Relaxed structures: Fddd SrN6(113) on F-43m GaSb(110)

2 cells of SrN6(113) on 5 of GaSb(110), with [21-1] along [1-11]; the film is strained by +4.2% and −2.9% in the plane and −0.1% along its normal. The learned potential PET-MAD placed the film on the substrate, for up to three pairs of terminations. DFT then relaxed up to 6 Å on each side of the interface, with the rest of the substrate held and the rest of the film rigid, and the same atoms of each slab alone.

The interface (55 Ga, 144 N, 55 Sb and 24 Sr atoms), relaxed in r2SCAN+rVV10:
278
Lattice="-8.6404 6.1097 0 -4.3202 -12.2194 0 0 0 56" pbc="T T F"
Sb -6.486 -10.483 7.247
Sb -10.806 -4.374 7.247
Sb -6.486 -4.373 7.247
Sb -2.166 -4.373 7.247
Sb -6.486 1.736 7.247
Ga -4.328 -11.761 8.027
Ga -8.648 -5.651 8.027
Ga -4.328 -5.651 8.027
Ga -8.648 0.458 8.027
Ga -4.328 0.458 8.027
Ga -6.476 -9.193 9.585
Ga -10.796 -3.083 9.585
Ga -6.476 -3.083 9.585
Ga -2.156 -3.083 9.585
Ga -6.476 3.026 9.585
Sb -8.638 -7.652 9.713
Sb -4.317 -7.652 9.713
Sb -8.638 -1.542 9.713
Sb -4.317 -1.542 9.713
Sb -8.637 4.568 9.713
Sb -6.477 -10.667 11.82
Sb -10.797 -4.557 11.82
Sb -6.477 -4.557 11.82
Sb -2.157 -4.557 11.82
Sb -6.477 1.552 11.82
Ga -4.317 -12.205 11.856
Ga -8.638 -6.095 11.856
Ga -4.317 -6.095 11.856
Ga -8.638 0.015 11.856
Ga -4.317 0.015 11.856
Ga -6.48 -9.165 14.002
Sb -8.64 -7.637 14.002
Sb -4.32 -7.637 14.002
Ga -10.801 -3.055 14.002
Ga -6.48 -3.055 14.002
Ga -2.16 -3.055 14.002
Sb -8.64 -1.527 14.002
Sb -4.32 -1.527 14.002
Ga -6.48 3.055 14.002
Sb -8.64 4.582 14.002
Ga -8.64 -6.11 16.162
Ga -4.32 -6.11 16.162
Sb -10.801 -4.582 16.162
Sb -6.48 -4.582 16.162
Sb -2.16 -4.582 16.162
Ga -8.64 0 16.162
Ga -4.32 0 16.162
Ga 0 0 16.162
Sb -6.48 1.527 16.162
Sb -2.16 1.527 16.162
Ga -6.48 -9.165 18.322
Sb -8.64 -7.637 18.322
Sb -4.32 -7.637 18.322
Ga -10.801 -3.055 18.322
Ga -6.48 -3.055 18.322
Ga -2.16 -3.055 18.322
Sb -8.64 -1.527 18.322
Sb -4.32 -1.527 18.322
Ga -6.48 3.055 18.322
Sb -8.64 4.582 18.322
Ga -8.64 -6.11 20.482
Ga -4.32 -6.11 20.482
Sb -10.801 -4.582 20.482
Sb -6.48 -4.582 20.482
Sb -2.16 -4.582 20.482
Ga -8.64 0 20.482
Ga -4.32 0 20.482
Ga 0 0 20.482
Sb -6.48 1.527 20.482
Sb -2.16 1.527 20.482
Ga -6.48 -9.165 22.642
Sb -8.64 -7.637 22.642
Sb -4.32 -7.637 22.642
Ga -10.801 -3.055 22.642
Ga -6.48 -3.055 22.642
Ga -2.16 -3.055 22.642
Sb -8.64 -1.527 22.642
Sb -4.32 -1.527 22.642
Ga -6.48 3.055 22.642
Sb -8.64 4.582 22.642
Sb -6.47 -10.692 24.798
Ga -8.654 -6.099 24.792
Ga -4.312 -6.072 24.772
Sb -10.808 -4.561 24.817
Sb -6.491 -4.567 24.808
Sb -2.145 -4.576 24.801
Ga -8.634 0.008 24.801
Ga -4.296 -0.026 24.818
Sb -6.457 1.507 24.802
Ga -8.633 6.09 24.816
Ga -6.425 -9.12 26.922
Sb -8.667 -7.694 26.93
Sb -4.298 -7.572 26.936
Ga -6.506 -2.989 26.935
Sb -8.622 4.433 26.943
Ga -10.776 -3.007 26.972
Sb -4.266 -1.59 26.969
Sb -8.64 -1.446 27.01
Ga -2.172 -3.216 27.074
Ga -6.447 2.896 27.053
Ga -4.265 -11.821 28.498
Ga -8.706 -5.706 28.616
Ga -4.472 -5.85 28.945
Ga -4.18 0.221 28.873
Ga -8.579 0.189 29.14
Sb -6.379 -10.48 29.161
Sb -6.597 -4.316 29.209
Sb -10.843 -4.352 29.267
Sb -2.178 -4.457 29.424
Sb -6.353 1.658 29.382
N -4.92 -7.025 30.698
N -3.647 -0.633 30.794
N -8.826 -1.085 30.881
N -5.962 -7.517 31.044
N -4.235 -1.606 31.182
N -6.942 -7.992 31.411
N -11.374 -7.218 31.407
N -4.754 -2.555 31.552
Sr -11.34 -1.675 31.737
Sr -0.904 -1.67 31.734
N -8.104 -1.581 31.684
N -10.561 -7.758 32.045
Sr -3.917 1.774 32.295
N -8.225 2.238 32.346
Sr -5.967 -4.567 32.509
N -7.461 -2.093 32.502
N -1.272 0.894 32.477
N -7.299 1.573 32.543
N -3.325 -5.292 32.641
N -9.277 -4.518 32.615
N -10.14 -3.749 32.583
N -4.957 -10.373 32.736
N -9.746 -8.299 32.702
N -8.402 -5.31 32.659
N -6.355 0.879 32.719
N -2.794 -4.287 32.925
N -4.361 -9.402 33.011
N -2.304 -3.265 33.216
N -3.856 -0.228 34.204
N -8.56 4.596 34.19
N -6.004 -6.405 34.321
N -10.663 -1.495 34.275
N -9.859 -0.659 34.428
N -7.747 5.417 34.379
N -11.245 -5.989 34.547
N -7.374 -9.335 34.579
N -9.051 0.178 34.558
Sr -8.658 -6.932 34.709
N -5.288 -3.206 34.689
Sr -6.487 -0.747 34.737
N -3.156 -0.731 35.002
N -5.287 -6.924 35.089
N -6.522 -9.902 35.151
N -4.424 -3.765 35.251
Sr -11.7 -3.553 35.459
Sr -9.577 2.611 35.519
N -5.661 -10.477 35.699
N -9.031 -4.355 35.656
N -6.919 1.771 35.696
N -3.551 -4.337 35.781
N -2.479 -1.239 35.812
N -4.594 -7.443 35.874
N -8.473 -3.368 35.947
N -6.335 2.75 35.965
N -7.955 -2.364 36.268
N -5.795 3.746 36.268
N -7.434 -7.051 37.089
N -5.274 -0.941 37.089
N -7.001 -6.035 37.47
N -4.841 0.075 37.47
N -11.766 -5.113 37.608
N -10.753 -2.047 37.584
N -9.606 0.996 37.608
N -8.593 4.063 37.584
Sr -3.598 -5.935 37.848
N -6.532 -5.037 37.843
Sr -1.438 0.174 37.848
N -4.372 1.072 37.843
N -11.046 -5.792 38.239
N -8.886 0.317 38.239
N -10.061 -2.716 38.263
N -7.901 3.394 38.263
Sr -8.864 -8.695 38.646
Sr -6.704 -2.586 38.646
N -5.936 -9.595 38.663
N -3.776 -3.486 38.663
N -10.352 -6.473 38.905
N -9.335 -3.398 38.894
N -8.192 -0.364 38.905
N -7.175 2.711 38.894
N -5.466 -8.596 39.033
N -3.306 -2.487 39.033
N -5.039 -7.57 39.41
N -2.879 -1.46 39.41
N -2.358 -6.147 40.231
N -0.198 -0.037 40.231
N -4.085 -11.241 40.612
N -1.925 -5.131 40.612
N -7.838 -7.253 40.726
N -5.678 -1.143 40.726
N -6.691 -4.21 40.75
N -4.53 1.9 40.75
Sr -9.323 -5.032 40.99
N -12.257 -4.134 40.985
Sr -7.163 1.078 40.99
N -10.097 1.976 40.985
N -7.146 -7.922 41.405
N -5.97 -4.889 41.381
N -4.986 -1.813 41.405
N -3.81 1.221 41.381
Sr -3.788 -7.792 41.788
N -9.5 -2.582 41.806
Sr -1.628 -1.682 41.788
N -7.34 3.528 41.806
N -6.419 -8.604 42.036
N -5.277 -5.57 42.047
N -4.259 -2.495 42.036
N -3.117 0.54 42.047
N -9.031 -1.583 42.175
N -6.871 4.527 42.175
N -10.764 -6.666 42.553
N -8.604 -0.556 42.553
N -8.083 -5.243 43.374
N -5.923 0.866 43.374
N -2.838 -6.344 43.848
N -7.65 -4.227 43.754
N -0.678 -0.234 43.848
N -5.49 1.882 43.754
N -3.919 -9.373 43.925
N -1.759 -3.263 43.925
Sr -6.499 -10.175 44.112
Sr -4.339 -4.066 44.112
N -7.121 -3.242 44.093
N -4.961 2.868 44.093
N -11.707 -3.823 44.5
N -9.546 2.286 44.5
N -10.745 -0.749 44.6
N -8.585 5.361 44.6
Sr -9.556 -6.822 45.008
Sr -7.396 -0.712 45.008
N -6.967 -7.744 45.146
N -10.871 -4.374 45.108
N -4.807 -1.634 45.146
N -8.711 1.736 45.108
N -6.248 -6.839 45.306
N -9.988 -1.275 45.323
N -4.088 -0.73 45.306
N -7.828 4.835 45.323
N -5.547 -5.918 45.487
N -3.387 0.191 45.487
N -5.245 -10.362 46.508
N -3.085 -4.252 46.508
N -4.686 -9.387 46.834
N -2.526 -3.277 46.834
N -8.581 -5.318 46.992
N -6.421 0.792 46.992
N -4.09 -8.427 47.13
N -1.93 -2.317 47.13
N -9.677 -8.38 47.253
Sr -10.024 -3.036 47.307
N -7.516 -2.27 47.253
Sr -7.864 3.074 47.307
N -8.778 -9.056 47.62
N -6.617 -2.946 47.62
N -7.781 -5.866 47.664
N -5.621 0.243 47.664
Sr -4.498 -5.933 47.855
Sr -2.338 0.177 47.855
N -5.734 -3.605 47.978
N -3.574 2.505 47.978
N -6.989 -6.422 48.313
N -4.828 -0.312 48.313
N -12.061 -5.772 48.59
N -11.349 -4.857 48.632
N -10.657 -0.579 48.556
N -9.901 0.338 48.59
N -9.189 1.253 48.632
N -8.497 5.531 48.556

The strained slab of Fddd SrN6(113) alone (144 N and 24 Sr atoms), relaxed in r2SCAN+rVV10:
168
Lattice="-8.6404 6.1097 0 -4.3202 -12.2194 0 0 0 30.72" pbc="T T F"
N -6.86 -8.799 6.6
N -6.144 -7.886 6.638
N -4.697 -2.692 6.597
N -3.984 -1.777 6.638
N -5.4 -6.961 6.67
N -3.242 -0.851 6.671
N -11.196 -7.236 6.885
N -9.034 -1.126 6.884
Sr -2.897 -7.732 7.323
N -10.291 -3.934 7.285
Sr -0.738 -1.622 7.324
N -8.132 2.176 7.286
N -10.413 -7.803 7.536
N -8.251 -1.694 7.535
N -9.414 -4.606 7.638
N -7.255 1.505 7.639
Sr -6.012 -4.52 7.905
Sr -3.854 1.59 7.906
N -5.474 -11.349 8.038
N -8.521 -5.299 7.996
N -3.312 -5.241 8.039
N -6.362 0.811 7.997
N -9.623 -8.365 8.213
N -7.461 -2.256 8.211
N -4.872 -10.392 8.342
N -2.711 -4.283 8.342
N -4.304 -9.422 8.668
N -2.145 -3.313 8.669
N -10.542 -1.63 9.717
N -8.383 4.48 9.717
N -6.039 -6.274 9.873
N -9.824 -0.721 9.896
N -3.88 -0.164 9.873
N -7.665 5.39 9.896
N -11.255 -5.931 10.049
N -9.095 0.178 10.049
N -7.328 -9.282 10.097
N -5.168 -3.172 10.096
Sr -8.656 -6.853 10.193
Sr -6.496 -0.743 10.193
N -5.293 -6.815 10.597
N -3.133 -0.705 10.597
N -6.502 -9.853 10.7
N -4.342 -3.743 10.7
Sr -11.717 -3.508 11.075
Sr -9.557 2.601 11.075
N -9.035 -4.303 11.154
N -6.875 1.807 11.154
N -5.662 -10.436 11.275
N -4.564 -7.354 11.337
N -3.502 -4.327 11.275
N -2.405 -1.244 11.338
N -8.461 -3.331 11.464
N -6.301 2.779 11.464
N -7.929 -2.34 11.805
N -5.769 3.77 11.805
N -7.408 -7.027 12.627
N -5.248 -0.917 12.627
N -6.975 -6.011 13.007
N -4.815 0.099 13.007
N -11.74 -5.09 13.145
N -10.727 -2.024 13.121
N -9.58 1.02 13.145
N -8.567 4.086 13.121
Sr -3.572 -5.912 13.385
N -6.506 -5.014 13.38
Sr -1.412 0.198 13.385
N -4.346 1.096 13.38
N -11.02 -5.769 13.776
N -10.035 -2.693 13.8
N -8.86 0.341 13.776
N -7.875 3.417 13.8
N -5.91 -9.572 14.201
Sr -8.838 -8.672 14.183
N -3.75 -3.462 14.201
Sr -6.678 -2.562 14.183
N -10.327 -6.45 14.442
N -9.309 -3.375 14.431
N -8.166 -0.34 14.442
N -7.149 2.735 14.431
N -5.44 -8.573 14.57
N -3.28 -2.463 14.57
N -5.013 -7.546 14.947
N -2.853 -1.436 14.947
N -2.332 -6.124 15.769
N -0.172 -0.014 15.769
N -4.059 -11.217 16.149
N -1.899 -5.107 16.149
N -7.812 -7.229 16.264
N -6.665 -4.186 16.288
N -5.652 -1.12 16.264
N -4.505 1.923 16.288
Sr -9.297 -5.008 16.527
N -12.231 -4.11 16.522
Sr -7.137 1.102 16.527
N -10.071 1.999 16.522
N -7.12 -7.899 16.942
N -5.945 -4.865 16.918
N -4.96 -1.789 16.942
N -3.784 1.245 16.918
Sr -3.762 -7.768 17.325
N -9.475 -2.559 17.343
Sr -1.602 -1.659 17.325
N -7.314 3.551 17.343
N -6.393 -8.581 17.573
N -5.251 -5.546 17.584
N -4.233 -2.471 17.573
N -3.091 0.563 17.584
N -9.005 -1.56 17.712
N -6.845 4.55 17.712
N -10.738 -6.643 18.09
N -8.578 -0.533 18.09
N -8.057 -5.22 18.911
N -5.897 0.89 18.911
N -7.624 -4.204 19.292
N -5.464 1.906 19.292
N -2.812 -6.321 19.386
N -0.652 -0.211 19.386
N -3.893 -9.349 19.462
N -1.733 -3.239 19.462
Sr -6.473 -10.152 19.649
Sr -4.313 -4.042 19.649
N -7.096 -3.219 19.63
N -4.935 2.891 19.63
N -11.681 -3.8 20.037
N -9.52 2.31 20.037
N -10.719 -0.726 20.137
N -8.559 5.384 20.137
Sr -9.53 -6.799 20.546
Sr -7.37 -0.689 20.546
N -10.845 -4.35 20.646
N -8.685 1.76 20.646
N -6.942 -7.721 20.684
N -4.781 -1.611 20.684
N -6.222 -6.816 20.843
N -4.062 -0.706 20.843
N -9.962 -1.251 20.86
N -7.802 4.859 20.86
N -5.522 -5.895 21.025
N -3.361 0.215 21.025
N -5.219 -10.339 22.045
N -3.059 -4.229 22.045
N -4.66 -9.363 22.371
N -2.5 -3.253 22.371
N -8.555 -5.295 22.53
N -6.395 0.815 22.53
N -4.064 -8.404 22.668
N -1.904 -2.294 22.668
N -9.651 -8.356 22.791
Sr -9.999 -3.012 22.844
N -7.49 -2.246 22.791
Sr -7.838 3.098 22.844
N -8.752 -9.033 23.158
N -7.755 -5.843 23.202
N -6.592 -2.923 23.158
N -5.595 0.267 23.202
Sr -4.472 -5.909 23.393
Sr -2.312 0.2 23.393
N -7.868 -9.691 23.516
N -5.708 -3.582 23.516
N -6.963 -6.399 23.85
N -4.803 -0.289 23.85
N -12.036 -5.748 24.127
N -10.631 -0.555 24.093
N -9.875 0.361 24.127
N -8.471 5.555 24.093
N -11.323 -4.834 24.17
N -9.163 1.276 24.17
